Relaxed surfaces of Y6GaSe5 (C2/m)

Miller indices refer to the conventional cell with roughly a = 7.1 Å, b = 12.3 Å, c = 7.1 Å, beta = 109.4°. A slab's termination, or an adsorbate's site, needn't be the most stable one. Unless it was free, the lattice is the bulk crystal's, which may come from another functional.

A (131) slab (4 Ga, 20 Se and 24 Y atoms), relaxed in r2SCAN+rVV10:
48
Lattice="9.1366 0 0 3.6455 10.9654 0 0 0 24.1448" pbc="T T F"
Se 0.017 0.001 7.597
Se 3.612 1.818 7.635
Ga 7.295 3.671 7.584
Se 1.841 5.49 7.605
Se 5.484 7.35 7.607
Se 9.089 9.158 7.61
Y 6.416 1 7.899
Y 9.962 2.787 7.888
Y 4.627 4.558 7.905
Y 8.196 6.331 7.933
Y 11.857 8.233 7.947
Y 6.368 10.066 7.965
Y 7.297 3.663 10.483
Y 10.971 5.563 10.616
Y 5.392 7.343 10.612
Y 9.191 9.127 10.616
Y 12.76 10.908 10.613
Se 6.391 0.924 10.669
Y 3.662 1.837 10.656
Se 0.917 2.75 10.655
Se 4.556 4.574 10.677
Se 8.173 6.415 10.74
Ga 11.86 8.234 10.66
Se 6.422 10.055 10.686
Se 7.347 3.649 13.405
Se 9.098 0.009 13.458
Y 6.33 0.937 13.528
Ga 3.66 1.83 13.484
Y 0.992 2.721 13.533
Y 4.55 4.501 13.529
Se 1.828 5.49 13.468
Se 5.467 7.314 13.49
Y 11.859 8.227 13.489
Se 9.129 9.14 13.476
Y 6.406 10.122 13.532
Y 8.224 6.401 13.662
Y 3.663 1.831 16.198
Y 7.325 3.733 16.212
Y 10.893 5.506 16.239
Y 9.104 9.064 16.246
Y 3.661 10.963 16.18
Y 5.559 7.277 16.256
Se 6.432 0.906 16.535
Se 10.037 2.714 16.538
Se 4.543 4.574 16.54
Se 2.772 8.246 16.51
Se 6.367 10.063 16.548
Ga 8.226 6.393 16.561

A (10-1) slab (4 Ga, 20 Se and 24 Y atoms), relaxed in r2SCAN+rVV10:
48
Lattice="8.1762 0 0 0 12.2583 0 0 0 24.1333" pbc="T T F"
Se 6.107 2.014 7.593
Se 2.07 2.051 7.577
Ga 6.141 6.129 7.583
Se 2.07 10.208 7.577
Se 6.107 10.245 7.593
Se 2.035 6.129 7.662
Y 0 0 7.942
Y 8.12 4.127 7.899
Y 4.147 4.152 7.885
Y 4.147 8.106 7.885
Y 8.12 8.131 7.899
Y 4.085 0 8.003
Y 6.123 6.129 10.488
Y 1.991 1.984 10.595
Y 6.187 1.987 10.593
Y 1.991 10.274 10.595
Y 6.187 10.271 10.593
Ga 0.001 0 10.66
Se 4.082 4.035 10.657
Se 0.007 4.096 10.671
Y 2.053 6.129 10.657
Se 0.007 8.162 10.671
Se 4.082 8.223 10.657
Se 4.09 0 10.77
Se 6.133 6.129 13.363
Y 8.17 0 13.476
Se 2.04 2.033 13.462
Se 6.141 2.094 13.476
Y 0.056 4.145 13.538
Y 4.037 4.142 13.54
Ga 2.046 6.129 13.473
Y 0.056 8.113 13.538
Y 4.037 8.116 13.54
Se 2.04 10.225 13.462
Se 6.141 10.164 13.476
Y 4.1 0 13.646
Y 6.138 6.129 16.13
Y 2.103 2.002 16.234
Y 6.077 1.977 16.248
Y 2.047 6.129 16.191
Y 2.103 10.256 16.234
Y 6.077 10.282 16.248
Se 0.012 0 16.471
Se 4.117 4.116 16.541
Se 4.117 8.143 16.541
Ga 4.082 0 16.55
Se 8.153 4.079 16.557
Se 8.153 8.18 16.557
